Relaxed structures from a DFT study of Be on In's site at the In core of the 30° Shockley partial in InP (F-43m)

They can include metastable forms and reference structures, such as a clean host or a free molecule. Learned potentials proposed many of the starting structures, and made any amorphous part.

The defect in the dipole's cell (BeIn287P288, charge +3), relaxed in r2SCAN:
576
Lattice="22.3452 -20.4671 0.9988 21.172 20.4671 -0.9253 0 0 16.707" pbc="T T T"
P 13.005 9.784 -0.399
P 27.514 9.787 -0.251
In 15.429 10.636 -0.283
In 29.915 10.634 -0.34
P 15.457 13.208 -0.272
P 17.895 6.392 -0.223
P 25.145 6.377 -0.18
In 20.311 7.231 -0.185
In 27.54 7.241 -0.233
P 20.283 9.787 -0.211
In 22.695 10.632 -0.203
P 22.697 13.188 -0.174
In 17.885 14.047 -0.19
In 25.103 14.038 -0.204
P 22.814 2.968 -0.088
In 17.97 3.839 -0.145
In 25.208 3.826 -0.104
P 17.945 16.611 -0.109
P 25.125 16.592 -0.128
In 20.377 17.471 -0.08
In 15.865 0.443 0.044
P 13.526 -0.478 0.143
P 20.563 -0.426 0.058
P 27.876 -0.434 0.101
In 22.968 0.418 0.056
In 30.257 0.478 0.144
P 18.306 -3.824 0.21
P 25.595 -3.833 0.223
In 20.712 -2.978 0.182
In 13.552 -3.032 0.293
In 28.01 -2.991 0.284
P 30.523 -7.24 0.406
P 32.958 -3.767 0.406
In 11.179 -6.562 0.48
In 32.937 -6.357 0.504
P 11.229 -4.049 0.491
P 8.743 -7.293 0.617
In 6.345 -3.01 0.731
In 35.366 -2.879 0.8
P 6.381 -0.447 0.864
In 4.047 0.466 0.977
P 42.893 -0.432 1.071
P 35.365 -0.292 1.113
In 40.497 0.434 1.123
P 4.403 2.999 1.234
In 6.858 3.827 1.301
P 6.919 6.384 1.421
In 35.897 3.891 1.467
P 35.962 6.429 1.536
P 9.97 -0.637 1.628
In 9.358 7.194 1.621
Be 33.542 0.724 1.652
P 11.893 2.919 1.719
P 33.572 2.859 1.702
In 31.152 7.287 1.726
P 31.141 9.825 1.737
In 11.793 10.654 1.671
P 14.245 6.381 1.769
P 28.764 6.407 1.849
P 16.65 9.794 1.815
In 26.308 10.635 1.845
In 14.303 3.823 1.85
In 28.794 3.862 1.917
P 21.526 6.381 1.913
In 16.666 7.231 1.853
In 23.932 7.23 1.907
P 23.903 9.784 1.885
In 19.071 10.635 1.874
P 19.088 13.196 1.898
P 26.304 13.187 1.872
In 21.505 14.046 1.921
P 19.189 2.979 1.966
P 26.425 2.967 1.989
In 21.597 3.827 1.989
P 21.558 16.605 2.002
In 23.973 17.469 1.985
In 12.242 0.408 2.145
In 26.6 0.418 2.146
In 21.939 -16.611 2.227
P 16.962 -0.422 2.193
P 24.207 -0.44 2.151
P 31.709 -0.283 2.177
In 19.364 0.431 2.151
P 19.522 -17.479 2.264
P 22.007 -14.054 2.323
In 24.427 -13.203 2.335
In 22 -6.388 2.345
P 21.94 -3.832 2.275
In 17.11 -2.974 2.304
In 24.351 -2.993 2.292
In 17.202 -13.188 2.379
P 17.201 -10.638 2.417
P 24.454 -10.641 2.372
In 19.613 -9.787 2.371
In 26.876 -9.795 2.422
P 19.588 -7.233 2.358
P 26.881 -7.226 2.396
In 14.758 -6.394 2.445
P 14.715 -3.841 2.408
P 29.3 -3.79 2.386
In 31.713 -2.868 2.433
In 29.305 -6.371 2.474
In 9.961 -3.101 2.473
P 31.726 -10.694 2.569
In 12.378 -9.804 2.561
P 12.361 -7.261 2.605
P 34.159 -7.229 2.611
In 7.535 -6.439 2.712
In 36.583 -6.385 2.795
P 7.558 -3.889 2.77
In 7.813 0.426 2.797
P 36.625 -3.803 2.855
In 39.076 -2.992 2.973
P 2.946 -0.438 3.081
In 0.559 0.438 3.123
In 36.827 0.488 3.146
P 39.21 -0.425 3.166
P 8.132 2.925 3.374
P 37.095 3.014 3.522
In 34.778 7.28 3.639
In 10.592 3.718 3.747
In 32.367 3.89 3.721
P 10.583 6.303 3.732
P 32.378 6.427 3.781
In 13 7.204 3.839
P 13.005 9.782 3.777
In 29.927 10.659 3.833
In 27.547 7.251 3.938
P 27.526 9.8 3.925
In 15.426 10.64 3.89
P 15.447 13.214 3.893
P 15.53 2.972 3.976
P 30.011 3.006 4.004
In 17.954 3.822 4.037
P 17.887 6.38 3.955
P 25.152 6.384 3.995
In 20.305 7.228 3.993
P 20.284 9.787 3.965
In 22.697 10.638 3.974
P 22.711 13.197 4.002
In 17.876 14.045 3.982
In 25.121 14.056 3.973
P 25.183 16.616 4.048
In 30.218 0.47 4.144
P 22.822 2.972 4.086
In 25.214 3.833 4.067
P 17.931 16.61 4.057
In 20.36 17.466 4.094
P 20.605 -0.431 4.229
P 27.849 -0.443 4.24
In 15.669 0.427 4.243
In 22.998 0.423 4.228
P 23.123 -17.474 4.312
In 25.55 -16.614 4.327
In 18.337 -16.598 4.357
P 25.625 -14.057 4.427
In 20.808 -13.192 4.416
P 23.219 -7.233 4.44
In 18.384 -6.387 4.449
P 18.327 -3.834 4.385
P 25.59 -3.836 4.395
In 20.729 -2.984 4.358
In 28.007 -2.999 4.439
P 13.228 -0.433 4.369
P 18.392 -14.046 4.455
In 28.052 -13.216 4.499
P 28.088 -10.651 4.521
P 20.818 -10.637 4.456
In 16.006 -9.789 4.515
In 23.236 -9.792 4.455
P 15.98 -7.242 4.514
In 25.638 -6.398 4.47
In 13.479 -2.982 4.474
P 13.604 -10.654 4.611
In 30.514 -9.815 4.635
P 30.527 -7.234 4.581
P 32.972 -3.756 4.57
In 11.115 -6.351 4.666
In 32.943 -6.354 4.672
P 11.059 -3.763 4.684
P 8.737 -7.259 4.794
In 6.431 -3.003 4.9
In 35.418 -3.011 4.967
P 6.717 -0.442 4.99
In 4.271 0.425 5.122
P 42.832 -0.437 5.243
P 35.705 -0.44 5.287
In 40.447 0.443 5.273
P 4.437 2.979 5.4
In 6.88 3.81 5.458
In 35.982 3.944 5.633
P 6.928 6.373 5.583
P 35.981 6.472 5.721
In 33.549 0.672 5.788
In 9.361 7.193 5.789
In 11.792 10.653 5.846
P 11.843 2.885 5.927
P 33.563 3.156 5.87
In 31.154 7.271 5.876
P 31.142 9.813 5.901
In 14.275 3.793 6.039
P 14.231 6.358 5.95
P 28.764 6.404 6.022
In 16.655 7.221 6.028
P 16.644 9.787 5.988
In 19.067 10.632 6.049
In 26.305 10.631 6.019
P 19.194 2.98 6.139
In 28.794 3.86 6.081
P 21.527 6.381 6.088
In 23.933 7.229 6.081
P 23.901 9.782 6.061
P 19.085 13.195 6.07
P 26.297 13.181 6.054
In 21.504 14.047 6.093
In 23.975 17.479 6.144
P 26.425 2.969 6.164
In 21.6 3.827 6.161
P 21.559 16.608 6.168
P 16.98 -0.431 6.291
P 24.213 -0.437 6.332
P 31.394 -0.435 6.337
In 19.374 0.43 6.286
In 26.608 0.422 6.311
P 19.507 -17.476 6.433
In 21.927 -16.609 6.403
P 21.998 -14.054 6.498
In 24.417 -13.2 6.512
P 24.444 -10.642 6.547
P 19.591 -7.225 6.542
In 22.004 -6.386 6.525
P 14.715 -3.851 6.533
P 21.943 -3.83 6.459
In 17.108 -2.982 6.459
In 24.354 -2.992 6.468
In 17.223 -13.164 6.556
P 17.209 -10.619 6.602
In 19.622 -9.778 6.551
In 26.867 -9.807 6.601
P 26.863 -7.243 6.572
In 14.762 -6.403 6.6
P 29.255 -3.836 6.56
In 31.68 -3.001 6.618
In 12.107 0.402 6.566
P 31.725 -10.695 6.741
In 12.377 -9.812 6.689
P 12.363 -7.27 6.691
In 29.284 -6.408 6.651
P 34.158 -7.23 6.786
In 7.529 -6.452 6.903
In 9.927 -3.1 6.913
In 36.592 -6.419 6.986
P 7.528 -3.907 6.992
P 36.646 -3.843 7.06
In 39.093 -3.013 7.16
P 2.966 -0.424 7.173
In 0.567 0.438 7.244
In 7.673 0.441 7.223
P 39.289 -0.449 7.377
In 36.946 0.487 7.4
P 8.086 2.96 7.575
P 9.929 -0.628 7.738
P 37.108 3.019 7.704
In 34.779 7.324 7.82
In 10.559 3.736 7.943
P 10.573 6.316 7.91
In 32.328 3.968 7.974
P 32.369 6.489 7.973
In 12.995 7.206 8.015
P 13.004 9.782 7.953
In 29.918 10.629 8.005
P 17.894 6.394 8.13
In 27.542 7.24 8.115
P 20.281 9.789 8.142
P 27.516 9.786 8.101
In 15.43 10.628 8.071
P 15.458 13.199 8.082
In 25.102 14.038 8.15
P 15.559 2.976 8.15
P 30.002 3.009 8.184
In 17.97 3.841 8.209
In 25.208 3.825 8.244
P 25.147 6.376 8.172
In 20.311 7.232 8.169
In 22.694 10.633 8.151
P 22.694 13.19 8.179
In 17.886 14.04 8.163
P 17.95 16.606 8.245
P 25.122 16.593 8.226
P 22.815 2.968 8.263
In 20.381 17.47 8.274
P 27.805 -0.455 8.432
P 20.565 -0.425 8.408
In 15.866 0.444 8.398
In 22.971 0.418 8.401
In 30.149 0.477 8.398
P 23.126 -17.476 8.478
In 18.354 -16.595 8.539
In 25.557 -16.619 8.486
In 20.713 -2.977 8.533
P 13.526 -0.478 8.497
P 25.626 -14.062 8.593
P 18.398 -14.045 8.633
In 20.813 -13.193 8.596
P 20.821 -10.638 8.634
In 23.237 -9.795 8.636
P 23.218 -7.237 8.618
In 18.373 -6.376 8.627
In 25.635 -6.403 8.65
P 18.306 -3.822 8.563
P 25.583 -3.842 8.574
In 13.552 -3.032 8.646
In 27.998 -3.012 8.623
In 28.057 -13.233 8.667
P 28.086 -10.665 8.696
In 15.996 -9.772 8.694
P 15.963 -7.222 8.695
P 13.581 -10.602 8.79
In 30.513 -9.827 8.813
P 30.522 -7.247 8.759
In 11.179 -6.562 8.832
P 11.229 -4.049 8.844
P 32.967 -3.776 8.761
In 32.942 -6.377 8.855
P 8.745 -7.297 8.967
In 6.344 -3.011 9.086
In 35.415 -3.021 9.146
P 6.377 -0.447 9.217
In 4.041 0.464 9.331
P 42.909 -0.435 9.424
P 35.688 -0.441 9.462
In 40.52 0.438 9.474
P 4.399 2.997 9.587
In 6.855 3.825 9.654
In 35.987 3.952 9.813
P 6.917 6.381 9.774
P 35.983 6.477 9.888
P 9.968 -0.637 9.982
In 33.543 0.683 10.003
In 9.357 7.189 9.975
In 11.792 10.645 10.026
P 11.892 2.919 10.073
P 33.567 3.164 10.062
P 14.244 6.381 10.123
In 31.145 7.297 10.079
P 31.14 9.832 10.09
In 14.303 3.823 10.204
P 28.763 6.407 10.203
In 16.665 7.231 10.208
P 16.648 9.794 10.174
P 23.905 9.783 10.237
In 19.07 10.634 10.229
In 26.31 10.634 10.198
P 26.305 13.186 10.224
P 19.191 2.98 10.319
P 26.421 2.968 10.343
In 21.599 3.826 10.343
In 28.787 3.864 10.272
P 21.527 6.38 10.266
In 23.934 7.228 10.26
P 19.085 13.195 10.256
In 21.503 14.046 10.277
In 23.971 17.469 10.341
P 21.556 16.606 10.36
P 16.966 -0.421 10.547
P 24.194 -0.442 10.504
P 31.392 -0.437 10.531
In 12.241 0.408 10.498
In 19.37 0.431 10.505
In 26.58 0.421 10.502
P 19.521 -17.476 10.615
In 21.941 -16.613 10.58
P 21.937 -3.832 10.628
In 24.347 -2.995 10.645
P 22.004 -14.057 10.676
In 17.227 -13.163 10.732
In 24.425 -13.21 10.689
P 24.446 -10.65 10.725
In 19.621 -9.778 10.724
P 19.589 -7.227 10.711
P 26.86 -7.248 10.75
In 22.001 -6.387 10.698
P 29.249 -3.84 10.741
In 17.111 -2.973 10.657
P 17.209 -10.619 10.77
In 26.867 -9.813 10.776
In 14.759 -6.393 10.798
In 29.282 -6.414 10.829
P 14.716 -3.839 10.761
In 9.961 -3.102 10.826
In 31.672 -3.01 10.806
P 31.723 -10.699 10.923
In 12.38 -9.802 10.915
P 12.362 -7.259 10.958
P 34.159 -7.239 10.968
In 7.537 -6.445 11.065
P 7.559 -3.893 11.123
In 36.592 -6.421 11.165
P 36.642 -3.844 11.24
In 7.811 0.426 11.15
In 39.09 -3.013 11.336
P 2.944 -0.438 11.439
P 39.285 -0.447 11.542
In 0.556 0.437 11.487
In 36.941 0.491 11.588
P 8.131 2.924 11.727
P 37.106 3.026 11.883
In 34.787 7.289 12.004
In 10.591 3.717 12.101
P 10.582 6.302 12.086
P 13.004 9.78 12.134
In 32.325 3.962 12.179
P 32.369 6.481 12.156
In 12.999 7.202 12.194
In 29.93 10.655 12.194
P 15.53 2.971 12.33
P 17.888 6.379 12.309
In 20.305 7.227 12.347
In 27.548 7.25 12.297
P 20.284 9.786 12.319
P 27.527 9.799 12.28
In 15.425 10.636 12.253
In 22.698 10.637 12.327
P 15.446 13.21 12.272
In 17.877 14.04 12.344
In 25.122 14.055 12.326
P 22.824 2.971 12.442
P 29.998 3.003 12.365
In 17.955 3.821 12.39
In 25.216 3.831 12.429
P 25.154 6.382 12.35
P 22.711 13.196 12.355
P 17.93 16.605 12.429
P 25.183 16.615 12.402
In 20.358 17.464 12.456
P 27.793 -0.456 12.613
P 20.609 -0.43 12.586
In 15.67 0.427 12.596
In 23.003 0.423 12.592
In 30.139 0.472 12.6
P 23.12 -17.475 12.668
In 18.355 -16.594 12.719
In 25.549 -16.616 12.682
P 18.328 -3.832 12.739
In 20.73 -2.983 12.713
P 13.229 -0.433 12.723
P 25.623 -14.06 12.782
P 18.396 -14.042 12.81
In 20.812 -13.192 12.772
P 20.818 -10.637 12.811
In 23.234 -9.794 12.81
P 23.213 -7.237 12.794
In 18.385 -6.384 12.804
In 25.631 -6.405 12.827
P 25.575 -3.844 12.751
In 13.479 -2.982 12.828
In 27.99 -3.013 12.806
In 28.05 -13.221 12.854
P 28.084 -10.657 12.876
In 16.009 -9.784 12.872
P 15.981 -7.238 12.869
P 30.522 -7.244 12.937
P 32.968 -3.775 12.94
P 13.606 -10.646 12.967
In 30.512 -9.823 12.992
In 11.116 -6.351 13.02
In 32.942 -6.373 13.034
P 11.06 -3.764 13.037
P 8.738 -7.262 13.149
In 6.431 -3.004 13.253
In 35.417 -3.013 13.331
P 6.718 -0.443 13.344
In 4.271 0.425 13.478
P 35.694 -0.439 13.649
P 42.834 -0.44 13.615
In 40.452 0.442 13.675
P 4.437 2.978 13.755
In 6.88 3.81 13.812
P 6.928 6.373 13.938
In 35.987 3.94 14.009
P 35.983 6.47 14.082
In 9.361 7.194 14.144
In 33.549 0.671 14.223
In 11.793 10.654 14.203
P 11.843 2.885 14.28
P 33.569 3.157 14.253
P 14.231 6.358 14.304
In 31.153 7.274 14.273
P 16.646 9.784 14.347
P 31.142 9.815 14.269
In 14.275 3.792 14.392
P 21.527 6.38 14.441
P 28.763 6.404 14.382
In 16.656 7.219 14.383
In 23.933 7.228 14.435
P 23.902 9.781 14.414
In 19.068 10.63 14.404
In 26.306 10.63 14.374
P 19.088 13.193 14.428
P 26.298 13.18 14.406
In 21.506 14.045 14.448
P 19.194 2.979 14.493
P 26.428 2.967 14.525
In 21.601 3.827 14.516
In 28.797 3.86 14.462
P 21.562 16.606 14.525
In 23.977 17.478 14.498
P 16.98 -0.432 14.645
In 19.375 0.43 14.642
P 24.217 -0.436 14.702
P 31.386 -0.436 14.712
In 26.615 0.421 14.711
P 19.508 -17.476 14.8
In 21.929 -16.61 14.763
P 21.942 -3.829 14.815
In 17.108 -2.982 14.814
In 24.353 -2.991 14.83
P 21.998 -14.055 14.855
In 17.224 -13.165 14.914
In 24.417 -13.2 14.868
P 24.443 -10.643 14.902
In 19.622 -9.778 14.906
P 19.591 -7.225 14.897
P 26.86 -7.244 14.927
In 22.003 -6.385 14.881
P 14.715 -3.851 14.888
P 29.246 -3.838 14.918
In 12.107 0.402 14.919
P 17.209 -10.62 14.957
In 12.378 -9.813 15.048
In 26.866 -9.808 14.956
P 12.363 -7.27 15.047
In 14.762 -6.403 14.956
In 29.281 -6.409 15.007
In 31.669 -3.005 14.984
P 31.726 -10.695 15.098
P 34.157 -7.23 15.149
In 7.53 -6.453 15.257
P 7.529 -3.907 15.345
In 9.928 -3.1 15.267
In 36.581 -6.39 15.354
P 36.618 -3.81 15.449
In 39.073 -3.005 15.521
P 2.97 -0.425 15.53
In 0.572 0.438 15.608
In 7.675 0.442 15.576
P 39.227 -0.441 15.751
In 36.859 0.476 15.85
P 8.088 2.96 15.929
P 9.93 -0.628 16.091
P 37.102 3.015 16.077
In 34.773 7.313 16.186
In 10.56 3.738 16.296
P 10.574 6.318 16.264
P 32.379 6.442 16.346
In 32.369 3.907 16.418
In 12.996 7.207 16.37
P 15.559 2.976 16.503
P 30.014 3.001 16.545
P 23.13 -17.476 16.835
In 25.559 -16.617 16.842
In 18.343 -16.597 16.904
P 25.628 -14.06 16.948
P 18.395 -14.047 16.989
In 20.81 -13.192 16.953
In 28.058 -13.229 17.022
P 20.822 -10.638 16.989
In 23.238 -9.791 16.991
P 23.224 -7.233 16.973
In 18.371 -6.379 16.982
In 25.641 -6.394 17.007
P 28.088 -10.661 17.05
P 13.58 -10.611 17.146
In 15.994 -9.777 17.051
P 15.962 -7.227 17.05
In 30.513 -9.821 17.168
